Relaxed point defects in BeSiAs2 (I-42d)

Each is one defect in a periodic cell, named by the atoms that it adds and removes. Nearby atoms may have rearranged, and its site needn't be the most stable one. Unless it was free, the lattice is the bulk crystal's, which may come from another functional.

One As vacancy (As23Be12Si12, charge -3), loosely relaxed in r2SCAN:
47
Lattice="2.6673 -8.002 -5.3219 2.6673 8.002 -5.3219 8.002 -2.6673 5.3219" pbc="T T T"
Be 5.403 -2.677 -7.894
Be 5.442 2.549 -7.899
As 6.737 -1.24 -6.804
As 4.064 -3.974 -6.594
As 4.02 1.39 -6.586
Be 7.937 -2.604 -5.393
Be 2.723 -2.721 -5.277
Si 5.378 -0.123 -5.34
Be 2.688 2.659 -5.288
Be 2.723 7.926 -5.281
Si 5.36 -5.467 -5.221
As 12.101 -4.052 -3.964
As 6.81 -4.01 -3.998
As 9.287 -1.345 -4.016
As 6.775 1.294 -4.006
As 3.962 3.998 -3.978
Si 3.926 -6.807 -3.94
As 3.935 -1.374 -3.928
Be 8.027 -0.031 -2.674
Si 5.37 2.634 -2.669
Be 8.013 -5.37 -2.587
Si 5.371 -2.734 -2.632
Si 10.704 -2.668 -2.647
Be 2.692 -0.035 -2.622
Si 10.733 2.623 -2.638
As 6.659 -6.673 -1.401
As 9.35 -9.442 -1.283
As 4.06 -4.149 -1.28
As 9.391 -4.122 -1.307
As 1.377 -1.307 -1.293
As 6.719 -1.29 -1.315
As 4.062 1.213 -1.316
As 9.346 1.227 -1.314
As 6.672 4.094 -1.332
Si 8.003 -7.931 -0.039
Be 5.458 -5.403 -0.011
Si 8.038 -2.713 0.027
Be 5.34 -0.099 0.038
Si 7.994 2.651 0.019
Si 2.794 -2.658 0.052
As 9.507 -6.754 1.381
As 6.608 -4.02 1.381
As 9.448 -1.354 1.367
As 3.932 -1.177 1.405
As 6.59 1.294 1.357
Be 5.296 -2.585 2.646
Si 8.024 -0.025 2.712

One As vacancy (As23Be12Si12, charge +1), loosely relaxed in r2SCAN:
47
Lattice="2.6673 -8.002 -5.3219 2.6673 8.002 -5.3219 8.002 -2.6673 5.3219" pbc="T T T"
Be 5.373 -2.721 -7.917
Be 5.098 2.896 -7.798
As 6.69 -1.296 -6.77
As 3.985 1.413 -6.65
As 4.045 -4.029 -6.537
Be 8.011 -2.636 -5.402
Si 10.631 -0.004 -5.354
Be 2.714 -2.675 -5.343
Si 5.358 0.012 -5.338
Si 5.333 5.334 -5.3
Si 5.336 -5.549 -5.122
As 6.755 -4.003 -4.016
As 3.942 -1.337 -4.008
As 9.233 -1.334 -4.012
As 6.751 1.347 -3.984
As 3.92 3.986 -3.97
As 12.086 -4.052 -3.933
Si 5.339 -7.805 -2.863
Be 8.049 -5.3 -2.674
Si 5.365 -2.66 -2.679
Si 10.663 -2.657 -2.679
Be 2.702 0.002 -2.679
Be 8.005 0.005 -2.682
Si 10.648 2.678 -2.669
Be 7.991 5.34 -2.662
Si 5.326 2.654 -2.628
As 6.673 -6.524 -1.373
As 9.321 -9.403 -1.34
As 4.012 -4.074 -1.339
As 9.375 -4.089 -1.336
As 1.363 -1.254 -1.347
As 6.716 -1.261 -1.347
As 4.02 1.193 -1.292
As 9.337 1.244 -1.336
As 6.678 4.088 -1.336
Be 10.449 5.096 -0.193
Be 5.328 -5.335 -0.009
Si 8.031 -2.675 -0.005
Be 5.396 -0.034 -0.027
Be 10.662 0.014 0.009
Si 7.994 2.647 -0.003
As 9.404 -6.645 1.267
As 6.571 -3.982 1.314
As 4.094 -1.299 1.301
As 9.442 -1.339 1.336
As 6.6 1.317 1.348
Si 8.043 -0.007 2.677

One As vacancy (As23Be12Si12, charge -1), relaxed in r2SCAN:
47
Lattice="2.6673 -8.002 -5.3219 2.6673 8.002 -5.3219 8.002 -2.6673 5.3219" pbc="T T T"
Si 7.742 0.176 -8.061
Be 5.383 -2.637 -7.983
Be 5.228 2.777 -7.806
As 4.045 -3.873 -6.711
As 6.727 -1.458 -6.616
As 4.031 1.373 -6.619
Be 2.702 -2.675 -5.382
Si 5.015 -5.559 -5.276
Be 7.964 -2.756 -5.288
Si 5.388 -0.066 -5.306
Si 10.659 -0.004 -5.317
Be 2.7 2.675 -5.31
As 6.646 -4.142 -4.054
As 12.16 -3.941 -4
As 3.917 -1.352 -3.991
As 9.248 -1.365 -3.985
As 6.79 1.329 -4.001
As 3.953 4.007 -3.983
Be 7.955 -5.358 -2.683
Si 5.366 -2.713 -2.708
Si 10.682 -2.671 -2.664
Be 2.718 0.023 -2.685
Be 8.011 -0.01 -2.665
Si 5.354 2.639 -2.651
As 9.356 -9.362 -1.359
As 6.665 -6.639 -1.351
As 9.328 -4.104 -1.354
As 4.047 -4.085 -1.305
As 1.404 -1.239 -1.336
As 6.65 -1.25 -1.342
As 9.372 1.247 -1.337
As 3.973 1.29 -1.326
As 6.691 4.094 -1.333
Be 5.4 -5.365 -0.009
Si 8.014 -2.655 -0.025
Si 2.723 -2.641 0.047
Be 5.292 0.013 -0.035
Si 8.044 2.69 -0.013
As 9.485 -6.697 1.309
As 6.604 -3.988 1.335
As 9.427 -1.318 1.325
As 6.584 1.354 1.286
As 4.044 -1.24 1.391
Si 8.024 0.077 2.632
Si 8.046 -5.332 2.655
Be 5.33 -2.632 2.658
Be 7.965 -2.686 5.173

One As vacancy (As23Be12Si12, charge -2, atomic moments summing to 0.5 μB), loosely relaxed in r2SCAN:
47
Lattice="2.6673 -8.002 -5.3219 2.6673 8.002 -5.3219 8.002 -2.6673 5.3219" pbc="T T T"
Be 5.386 -2.697 -7.887
Be 5.38 2.608 -7.89
As 6.733 -1.241 -6.859
As 4.059 -3.99 -6.574
As 4 1.397 -6.6
Be 7.952 -2.586 -5.42
Si 5.38 -0.1 -5.376
Be 2.719 -2.713 -5.288
Be 2.677 2.653 -5.284
Si 5.365 -5.463 -5.182
Be 2.723 7.913 -5.238
As 6.816 -3.978 -4.012
As 3.946 -1.365 -3.957
As 9.272 -1.338 -4.027
As 6.771 1.288 -4.016
As 3.948 3.982 -3.964
Si 3.917 -6.793 -3.866
As 12.094 -4.067 -3.95
Si 10.693 -2.666 -2.66
Be 8.021 -0.029 -2.675
Si 5.368 2.624 -2.662
Be 8.031 -5.335 -2.613
Si 5.368 -2.713 -2.642
Be 2.707 -0.034 -2.625
Si 10.727 2.623 -2.629
Be 8.019 5.34 -2.622
As 6.668 -6.654 -1.459
As 9.373 -9.457 -1.265
As 4.048 -4.13 -1.29
As 9.387 -4.108 -1.307
As 1.379 -1.288 -1.29
As 6.711 -1.284 -1.308
As 4.051 1.218 -1.299
As 9.347 1.221 -1.315
As 6.675 4.07 -1.317
Si 7.994 -7.953 -0.058
Be 5.417 -5.409 -0.029
Si 8.036 -2.704 0.031
Be 5.36 -0.052 0.036
Si 8 2.637 0.025
Si 2.754 -2.66 0.076
As 9.478 -6.732 1.346
As 6.61 -4.046 1.355
As 9.448 -1.359 1.375
As 4.08 -1.277 1.411
As 6.603 1.3 1.374
Si 8.03 -0.033 2.722

One As vacancy (As23Be12Si12, charge -4, atomic moments summing to 0.4 μB), relaxed in r2SCAN:
47
Lattice="2.6673 -8.002 -5.3219 2.6673 8.002 -5.3219 8.002 -2.6673 5.3219" pbc="T T T"
Be 5.41 -2.645 -7.928
Be 5.435 2.578 -7.949
As 6.765 -1.311 -6.749
As 4.067 -3.921 -6.649
As 4.048 1.39 -6.587
Be 7.937 -2.635 -5.355
Si 5.396 -0.149 -5.351
Be 2.717 -2.717 -5.284
Be 2.705 2.649 -5.29
Si 5.276 -5.425 -5.221
Si 3.911 -6.738 -3.965
As 6.795 -4.036 -3.986
As 12.114 -4.014 -3.983
As 9.305 -1.342 -4.01
As 6.775 1.283 -4.004
As 3.977 3.997 -3.98
As 3.921 -1.359 -3.923
Be 8.042 -0.034 -2.673
Si 5.363 2.614 -2.652
Be 7.986 -5.393 -2.579
Si 5.361 -2.739 -2.642
Si 10.714 -2.66 -2.637
Be 2.683 -0.033 -2.598
As 6.634 -6.697 -1.397
As 9.324 -9.45 -1.304
As 4.055 -4.162 -1.293
As 9.386 -4.125 -1.316
As 1.376 -1.308 -1.266
As 6.717 -1.287 -1.322
As 4.025 1.231 -1.281
As 9.365 1.237 -1.313
As 6.676 4.076 -1.321
Si 8.006 -7.916 -0.043
Be 5.461 -5.41 -0.018
Si 8.038 -2.714 0.024
Be 5.324 -0.115 0.044
Be 0.048 -0.004 0.019
Si 7.999 2.648 0.032
Si 2.837 -2.656 0.069
As 9.506 -6.75 1.391
As 6.607 -4.019 1.385
As 9.444 -1.35 1.371
As 4 -1.249 1.431
As 6.586 1.283 1.359
Be 5.305 -2.62 2.618
Si 8.08 -5.366 2.662
Si 8.013 -0.02 2.724

One Be vacancy (As24Be11Si12, charge -2), loosely relaxed in r2SCAN:
47
Lattice="2.6673 -8.002 -5.3219 2.6673 8.002 -5.3219 8.002 -2.6673 5.3219" pbc="T T T"
Be 5.305 -2.646 -8.021
As 4.006 -3.916 -6.661
As 6.673 -1.414 -6.67
As 3.992 1.411 -6.662
Si 5.306 -5.353 -5.287
Be 8.013 -2.649 -5.335
Si 5.33 -0.007 -5.336
As 3.884 -6.75 -4.063
As 12.124 -3.932 -4.059
As 6.759 -3.981 -4.008
As 3.913 -1.339 -3.981
As 9.264 -1.332 -3.987
As 6.746 1.333 -3.989
As 3.925 4 -3.993
Si 5.329 -7.956 -2.684
Be 2.706 -5.379 -2.701
Be 7.99 -5.331 -2.67
Si 5.338 -2.68 -2.655
Si 10.682 -2.718 -2.683
Be 8.01 0.001 -2.665
Be 2.633 -0.03 -2.642
Si 5.335 2.672 -2.647
As 9.395 -9.464 -1.276
As 6.678 -6.582 -1.315
As 4.016 -4.119 -1.33
As 9.319 -4.088 -1.32
As 1.29 -1.23 -1.262
As 6.671 -1.249 -1.324
As 3.983 1.252 -1.33
As 9.333 1.258 -1.326
As 6.687 4.095 -1.328
Si 8.03 -8.032 -0.044
Be 5.354 -5.339 0.007
Be 10.667 -5.348 -0.005
Si 2.665 -2.663 -0.042
Si 7.996 -2.676 0.018
Be 5.319 0 -0.004
Be 10.664 -0.005 -0.001
Si 8.018 2.688 0.039
As 9.428 -6.694 1.322
As 4.085 -1.336 1.332
As 9.406 -1.325 1.345
As 6.57 1.335 1.321
As 6.595 -4.02 1.362
Si 8.067 -5.34 2.687
Be 5.361 -2.635 2.67
Si 7.949 -0.01 2.685

One Be vacancy (As24Be11Si12, charge -1, atomic moments summing to 0.6 μB), loosely relaxed in r2SCAN:
47
Lattice="2.6673 -8.002 -5.3219 2.6673 8.002 -5.3219 8.002 -2.6673 5.3219" pbc="T T T"
Be 5.304 -2.632 -8.021
As 4.014 -3.901 -6.659
As 6.666 -1.416 -6.667
As 4.001 1.407 -6.664
Si 5.316 -5.345 -5.284
Be 8.007 -2.651 -5.326
Si 5.327 -0.007 -5.324
Si 10.694 -0.033 -5.323
Be 2.671 2.664 -5.33
Be 8.015 2.658 -5.307
As 3.886 -6.754 -4.082
As 12.123 -3.905 -4.089
As 6.765 -3.985 -4.001
As 3.908 -1.347 -3.984
As 9.259 -1.343 -3.978
As 6.749 1.332 -3.991
As 3.917 4.001 -3.991
Si 5.32 -7.958 -2.668
Be 2.7 -5.382 -2.692
Be 8.001 -5.335 -2.662
Si 5.338 -2.676 -2.655
Si 10.685 -2.72 -2.67
Be 2.65 -0.003 -2.653
Be 8.002 -0.001 -2.66
Be 8.014 5.322 -2.655
Si 5.331 2.666 -2.647
Si 10.706 2.659 -2.629
As 9.36 -9.457 -1.325
As 6.691 -6.585 -1.321
As 4.009 -4.118 -1.341
As 9.324 -4.095 -1.319
As 1.313 -1.217 -1.306
As 6.668 -1.247 -1.324
As 9.327 1.244 -1.325
As 3.989 1.253 -1.324
As 6.668 4.089 -1.325
Be 10.663 -5.349 0.002
Si 2.657 -2.661 -0.012
Si 7.999 -2.672 0.008
Be 5.323 -0.002 0.006
Si 8.021 2.686 0.037
As 9.435 -6.688 1.336
As 6.598 -4.024 1.343
As 4.084 -1.329 1.34
As 9.415 -1.321 1.327
As 6.573 1.331 1.323
Si 7.985 -0.002 2.684

One Si vacancy (As24Be12Si11, charge -4), loosely relaxed in r2SCAN:
47
Lattice="2.6673 -8.002 -5.3219 2.6673 8.002 -5.3219 8.002 -2.6673 5.3219" pbc="T T T"
Be 5.341 -0.008 -10.623
Be 5.434 -2.617 -7.953
Si 7.972 -0.123 -7.925
Be 5.254 2.609 -7.935
As 4.024 -3.894 -6.644
As 6.582 -1.294 -6.562
As 4.048 1.325 -6.55
Be 7.929 -2.62 -5.392
Be 2.715 2.662 -5.388
Si 5.341 -5.36 -5.323
Be 2.696 -2.615 -5.271
Si 10.638 -0.001 -5.319
Si 5.354 5.297 -5.328
Be 7.958 2.589 -5.248
As 4.031 -1.26 -4.091
As 6.625 1.23 -4.087
As 3.937 -6.699 -3.957
As 6.724 -3.985 -3.99
As 9.2 -1.334 -4.015
As 3.931 3.99 -3.978
As 12.075 -3.968 -3.947
Be 7.987 -5.322 -2.67
Si 5.216 -2.645 -2.709
Be 2.714 -0.083 -2.724
Be 7.959 0.077 -2.724
Si 5.443 2.624 -2.724
Si 10.681 2.655 -2.652
Si 10.687 -2.533 -2.607
As 6.664 -1.265 -1.372
As 4.016 1.253 -1.367
As 9.338 -9.421 -1.33
As 6.66 -6.596 -1.346
As 4.006 -4.144 -1.313
As 9.347 -4.072 -1.346
As 1.348 -1.247 -1.321
As 9.328 1.253 -1.312
As 6.644 4.12 -1.307
Si 7.998 -2.667 -0.021
Be 5.353 -0.003 -0.044
Si 8.013 2.718 -0.003
As 9.429 -6.667 1.316
As 6.592 -4.026 1.327
As 4.12 -1.329 1.292
As 9.436 -1.334 1.315
As 6.598 1.338 1.325
Be 5.335 -2.676 2.646
Si 8.03 0.001 2.664

One Si vacancy (As24Be12Si11, charge -3, atomic moments summing to 0.6 μB), loosely relaxed in r2SCAN:
47
Lattice="2.6673 -8.002 -5.3219 2.6673 8.002 -5.3219 8.002 -2.6673 5.3219" pbc="T T T"
Be 5.382 -2.642 -7.975
Si 7.972 -0.073 -7.952
Be 5.301 2.638 -7.97
As 4.015 -3.902 -6.643
As 6.565 -1.323 -6.618
As 4.078 1.351 -6.624
Si 5.359 -5.346 -5.331
Be 2.706 -2.621 -5.262
Be 7.921 -2.606 -5.339
Si 10.641 -0.001 -5.322
Be 2.731 2.628 -5.332
Si 5.344 5.299 -5.325
Be 2.674 7.997 -5.315
Be 7.958 2.605 -5.242
As 4.045 -1.263 -4.097
As 6.625 1.249 -4.086
As 3.936 -6.678 -3.989
As 6.729 -3.98 -3.977
As 12.079 -3.986 -3.976
As 9.208 -1.319 -3.992
As 3.94 3.983 -3.968
Be 7.991 -5.325 -2.663
Si 5.22 -2.64 -2.702
Be 2.727 -0.086 -2.718
Be 7.946 0.072 -2.706
Si 5.442 2.629 -2.706
Be 7.995 5.332 -2.668
Si 10.685 -2.594 -2.63
Si 10.68 2.653 -2.648
As 6.661 -1.266 -1.361
As 4.019 1.252 -1.364
As 9.337 -9.42 -1.333
As 6.654 -6.586 -1.336
As 4.011 -4.131 -1.311
As 9.344 -4.082 -1.332
As 1.35 -1.247 -1.324
As 9.34 1.228 -1.316
As 6.636 4.133 -1.302
Si 7.995 -2.668 -0.011
Be 5.343 -0.003 -0.033
Si 8.004 2.7 -0.006
As 9.421 -6.662 1.312
As 6.588 -4.023 1.337
As 4.104 -1.333 1.303
As 9.436 -1.347 1.332
As 6.59 1.336 1.325
Si 8.024 0.004 2.663

One interstitial As atom (As25Be12Si12, charge +1), loosely relaxed in r2SCAN:
49
Lattice="2.6673 -8.002 -5.3219 2.6673 8.002 -5.3219 8.002 -2.6673 5.3219" pbc="T T T"
Be 6.103 -2.538 -8.208
As 6.808 -1.345 -6.595
As 4.002 1.444 -6.649
As 3.548 -4.148 -6.302
Si 5.332 -5.359 -5.313
Be 8.056 -2.7 -5.341
Si 5.319 -0.001 -5.349
Si 10.653 -0.048 -5.312
As 4.225 3.943 -4.24
As 6.782 -3.992 -4.057
As 11.903 -3.898 -4.063
As 3.936 -6.712 -3.976
As 3.914 -1.322 -4.007
As 9.216 -1.34 -3.967
As 6.79 1.288 -4.032
As 1.613 4.532 -3.121
Si 5.417 -7.987 -2.671
Be 2.678 -5.344 -2.689
Be 7.979 -5.312 -2.687
Si 5.385 -2.659 -2.738
Be 2.622 -0.002 -2.714
Be 7.989 -0.009 -2.661
Si 5.379 2.614 -2.723
Be 7.941 5.259 -2.709
Si 10.609 -2.617 -2.589
Si 10.616 2.651 -2.632
As 4.11 -4.115 -1.454
As 1.363 -1.274 -1.363
As 6.635 -1.224 -1.352
As 3.934 1.274 -1.423
As 6.622 4.049 -1.397
As 9.22 -9.591 -1.297
As 6.727 -6.58 -1.333
As 9.273 -4.069 -1.326
As 9.295 1.246 -1.304
Si 2.86 -2.649 -0.175
Be 5.269 0.03 -0.07
Be 5.36 -5.359 -0.038
Si 7.94 -2.653 -0.01
Be 0.072 -0.048 -0.012
Be 10.642 0.034 0.013
Si 7.884 2.628 -0.027
Be 10.495 -5.231 0.127
As 6.561 -4.026 1.323
As 4.136 -1.329 1.287
As 9.368 -1.329 1.328
As 6.451 1.316 1.319
As 9.356 -6.687 1.384
Si 7.803 -0.129 2.68

One interstitial As atom (As25Be12Si12, charge +3), loosely relaxed in r2SCAN:
49
Lattice="2.6673 -8.002 -5.3219 2.6673 8.002 -5.3219 8.002 -2.6673 5.3219" pbc="T T T"
Be 5.397 -2.574 -7.91
As 4.039 1.374 -6.71
As 3.91 -3.983 -6.568
As 6.697 -1.394 -6.621
Be 2.726 2.549 -5.429
Si 5.356 -5.376 -5.299
Be 7.976 -2.679 -5.307
Si 5.326 -0.012 -5.313
Si 10.617 -0.009 -5.319
As 4.082 3.944 -4.056
As 3.904 -6.688 -4.004
As 6.744 -4.006 -4.001
As 12.035 -3.934 -4.047
As 9.22 -1.352 -3.987
As 3.907 -1.345 -4.004
As 6.768 1.327 -4.008
Si 5.334 -8.003 -2.684
Be 2.669 -5.337 -2.71
Be 7.961 -5.332 -2.668
Si 5.321 -2.685 -2.68
Be 7.957 -0.06 -2.679
Be 2.704 -0.028 -2.671
Be 7.963 5.307 -2.722
Si 10.606 -2.67 -2.633
Si 5.361 2.573 -2.612
As 3.99 -4.115 -1.369
As 1.321 -1.234 -1.377
As 9.308 1.273 -1.417
As 6.593 4.141 -1.386
As 9.215 -9.515 -1.286
As 6.651 -6.592 -1.346
As 9.291 -4.106 -1.338
As 6.626 -1.247 -1.349
As 3.98 1.212 -1.326
Si 7.926 -2.695 -0.06
Si 2.714 -2.608 -0.109
Si 7.898 2.724 -0.084
Be 5.32 -5.34 -0.032
Be 10.609 -5.275 0.014
Be 0.031 0.008 -0.044
Be 5.315 -0.029 -0.015
As 9.421 -6.699 1.295
As 6.552 -4.019 1.312
As 4.073 -1.338 1.315
As 6.52 1.339 1.32
As 9.351 -1.424 1.362
As 9.606 1.322 1.356
Si 8.033 -5.321 2.59
Si 7.853 -0.101 2.732

One interstitial As atom (As25Be12Si12, charge -1), loosely relaxed in r2SCAN:
49
Lattice="2.6673 -8.002 -5.3219 2.6673 8.002 -5.3219 8.002 -2.6673 5.3219" pbc="T T T"
Be 5.305 -2.68 -8.039
As 4.103 1.41 -6.83
As 6.657 -1.439 -6.696
As 3.997 -3.819 -6.602
Si 5.326 -5.333 -5.37
Be 8.005 -2.674 -5.377
Si 5.341 0.007 -5.374
Be 2.8 2.595 -5.447
Be 13.306 -2.668 -5.332
Si 10.586 0.008 -5.269
Si 5.312 5.318 -5.337
As 3.93 -6.671 -4.044
As 8.961 -6.466 -3.951
As 6.711 -3.972 -4.05
As 12.056 -4.027 -4.036
As 3.936 -1.351 -4.001
As 9.176 -1.336 -3.975
As 6.753 1.359 -4.022
As 3.895 3.962 -4.017
Be 2.711 -5.303 -2.782
Si 5.326 -7.996 -2.677
Si 5.343 -2.666 -2.73
Si 10.643 -2.693 -2.714
Be 7.949 0.004 -2.673
Si 5.336 2.667 -2.681
Be 7.821 -5.195 -2.639
Be 2.818 -0.119 -2.499
Si 10.323 -7.678 -2.379
As 3.988 -4.072 -1.381
As 9.274 -4.106 -1.419
As 6.645 -1.285 -1.365
As 9.356 1.237 -1.378
As 6.692 4.085 -1.367
As 9.242 -9.398 -1.251
As 6.618 -6.563 -1.311
As 1.312 -1.244 -1.319
As 4.051 1.259 -1.301
Be 5.319 -5.266 -0.004
Be 10.63 -5.271 -0.034
Si 8.118 -2.596 0.014
Be 5.357 -0.015 0.016
Si 7.952 2.596 0.007
As 8.344 -0.306 0.96
As 10.107 -1.87 1.05
As 9.401 -6.628 1.29
As 6.628 -3.909 1.301
As 4.073 -1.33 1.312
Si 7.986 -5.297 2.61
Be 5.335 -2.642 2.631

One interstitial As atom (As25Be12Si12, charge -3), loosely relaxed in r2SCAN:
49
Lattice="2.6673 -8.002 -5.3219 2.6673 8.002 -5.3219 8.002 -2.6673 5.3219" pbc="T T T"
Be 5.335 -2.681 -8.032
Si 7.995 -0.014 -7.97
As 4.044 -3.929 -6.711
As 6.645 -1.429 -6.654
As 3.947 1.446 -6.682
Be 2.736 -2.653 -5.459
Be 8 -2.715 -5.366
Si 5.319 -5.341 -5.327
Si 5.297 0.02 -5.343
Be 7.928 2.709 -5.274
Si 5.311 5.26 -5.313
As 9.242 -1.365 -4.055
As 3.897 -6.696 -3.996
As 6.71 -3.971 -3.967
As 12.056 -4.023 -4.019
As 3.949 -1.383 -4.009
As 6.729 1.337 -3.988
As 3.92 3.942 -3.964
As 8.851 -6.436 -3.632
Be 8.095 0.051 -2.757
Be 2.641 -5.314 -2.709
Si 10.647 -2.676 -2.699
Be 8.011 5.286 -2.673
Si 5.371 -2.617 -2.648
Si 5.318 2.618 -2.622
Be 2.914 -0.223 -2.491
Be 7.735 -5.147 -2.438
As 9.562 1.411 -1.783
As 9.338 -9.425 -1.386
As 3.998 -4.087 -1.358
As 9.306 -4.035 -1.32
As 1.394 -1.265 -1.315
As 6.764 -1.118 -1.267
As 6.673 4.03 -1.333
As 6.543 -6.57 -1.222
As 4.05 1.209 -1.235
Si 8.01 -8.008 -0.05
Be 10.649 0.022 0
Si 8.136 -2.554 0.077
Be 5.361 0.098 0.172
Si 7.831 2.569 0.169
As 8.575 0.431 0.439
As 9.538 -6.643 1.157
As 6.63 -3.927 1.235
As 4.074 -1.367 1.338
As 9.611 -1.695 1.678
Si 8.178 -5.21 2.416
Si 7.94 0.077 2.586
Be 7.978 -2.692 5.273

One interstitial As atom (As25Be12Si12, charge +2, atomic moments summing to 0.5 μB), loosely relaxed in r2SCAN:
49
Lattice="2.6673 -8.002 -5.3219 2.6673 8.002 -5.3219 8.002 -2.6673 5.3219" pbc="T T T"
Be 5.491 -2.635 -7.989
As 4.025 1.402 -6.677
As 3.873 -3.986 -6.57
As 6.689 -1.404 -6.631
Si 5.35 -5.38 -5.328
Be 7.987 -2.681 -5.327
Si 5.331 -0.008 -5.319
Si 10.628 -0.028 -5.311
Be 2.744 2.63 -5.349
As 3.911 -6.696 -4.005
As 6.737 -3.998 -4.027
As 12.029 -3.948 -4.039
As 9.227 -1.368 -3.977
As 3.896 -1.332 -4.011
As 6.8 1.298 -4.008
As 4.149 3.971 -4.05
Si 5.345 -8.016 -2.686
Be 2.674 -5.343 -2.701
Be 7.918 -5.326 -2.67
Si 5.325 -2.677 -2.706
Be 7.979 -0.064 -2.673
Be 2.674 -0.02 -2.68
Si 5.411 2.598 -2.655
Si 10.625 -2.672 -2.62
As 4.032 -4.118 -1.39
As 1.353 -1.261 -1.355
As 6.621 -1.242 -1.356
As 3.978 1.241 -1.387
As 9.308 1.263 -1.38
As 6.619 4.129 -1.385
As 9.233 -9.526 -1.277
As 6.655 -6.608 -1.332
As 9.275 -4.103 -1.345
Si 7.925 -2.683 -0.054
Si 2.779 -2.643 -0.093
Be 5.262 -0.016 -0.057
Be 5.335 -5.353 -0.025
Be 10.593 -5.271 0.014
Be 0.046 -0.017 -0.043
Si 7.854 2.686 -0.049
As 9.415 -6.698 1.309
As 6.563 -4.022 1.32
As 4.104 -1.327 1.308
As 6.394 1.331 1.307
As 9.336 -1.394 1.356
As 9.485 1.37 1.432
Si 8.024 -5.328 2.624
Be 5.307 -2.693 2.609
Si 7.796 -0.07 2.693

One interstitial As atom (As25Be12Si12, charge -2, atomic moments summing to 0.5 μB), loosely relaxed in r2SCAN:
49
Lattice="2.6673 -8.002 -5.3219 2.6673 8.002 -5.3219 8.002 -2.6673 5.3219" pbc="T T T"
Be 5.329 -2.679 -8.036
Si 7.997 -0.015 -7.986
As 4.047 -3.92 -6.688
As 6.64 -1.424 -6.669
As 3.954 1.44 -6.675
Be 2.725 -2.659 -5.434
Be 7.993 -2.684 -5.358
Si 5.328 -5.344 -5.326
Si 5.308 0.018 -5.343
Be 7.942 2.701 -5.292
Si 5.333 5.278 -5.319
As 3.898 -6.701 -4.006
As 6.72 -3.965 -3.986
As 12.063 -4.018 -4.023
As 3.95 -1.385 -4.019
As 9.241 -1.347 -4.023
As 6.726 1.349 -3.996
As 3.922 3.958 -3.975
As 8.86 -6.443 -3.692
Be 2.66 -5.332 -2.699
Si 10.652 -2.681 -2.693
Si 5.366 -2.629 -2.67
Be 8.067 0.059 -2.727
Be 8.017 5.291 -2.673
Si 5.329 2.645 -2.623
Be 7.757 -5.132 -2.462
Be 2.943 -0.208 -2.504
As 9.484 1.466 -1.671
As 9.333 -9.426 -1.37
As 4.003 -4.085 -1.363
As 9.314 -4.05 -1.322
As 1.396 -1.266 -1.335
As 6.733 -1.153 -1.288
As 6.676 4.061 -1.323
As 6.57 -6.581 -1.248
As 4.063 1.226 -1.246
Si 8.002 -8.01 -0.034
Be 10.653 0.012 0.015
Si 8.111 -2.584 0.061
Be 5.362 0.075 0.141
Si 7.896 2.576 0.107
As 8.488 0.35 0.49
As 9.531 -6.669 1.185
As 6.622 -3.948 1.25
As 4.092 -1.363 1.337
As 9.611 -1.678 1.642
Si 8.175 -5.232 2.426
Si 7.915 0.106 2.648
Be 7.987 -2.697 5.269

One interstitial Be atom (As24Be13Si12, charge +2), relaxed in r2SCAN:
49
Lattice="2.6673 -8.002 -5.3219 2.6673 8.002 -5.3219 8.002 -2.6673 5.3219" pbc="T T T"
Be 5.36 -2.639 -7.971
As 4.057 -3.896 -6.628
As 6.676 -1.394 -6.637
As 4.005 1.453 -6.624
Be 2.689 -7.973 -5.305
Si 5.352 -5.348 -5.305
Be 2.689 -2.675 -5.325
Be 8.003 -2.617 -5.305
Si 5.348 0.021 -5.312
Be 2.693 2.72 -5.309
Be 8.015 2.655 -5.319
As 3.931 -6.661 -3.967
As 6.774 -3.986 -4.005
As 3.921 -1.326 -4.003
As 9.261 -1.31 -3.955
As 6.761 1.347 -3.966
As 3.927 4.034 -3.964
As 12.13 -3.948 -3.949
Be 2.679 -5.33 -2.651
Si 5.291 -2.716 -2.71
Be 8.013 0.021 -2.652
Si 5.352 2.692 -2.651
Si 5.349 -7.992 -2.648
Be 7.961 -5.305 -2.642
Si 10.687 -2.635 -2.635
Be 2.731 -0.024 -2.636
As 9.322 -9.429 -1.293
As 6.684 -6.576 -1.322
As 4.008 -4.09 -1.308
As 9.372 -4.114 -1.345
As 6.664 -1.314 -1.336
As 1.35 -1.216 -1.312
As 4.027 1.258 -1.33
As 9.366 1.344 -1.325
As 6.659 4.14 -1.318
Si 8.003 -7.986 0.019
Si 7.988 -2.765 -0.009
Si 2.687 -2.652 0.007
Be 5.332 -0.021 -0.003
Be 8.021 0.01 -0.014
Si 8.043 2.796 0.007
As 9.455 -6.671 1.329
As 4.102 -1.324 1.348
As 9.372 -1.319 1.328
As 6.656 1.339 1.325
As 6.565 -4.021 1.36
Si 8.087 -5.287 2.615
Be 5.343 -2.649 2.668
Si 8.013 0.01 2.778
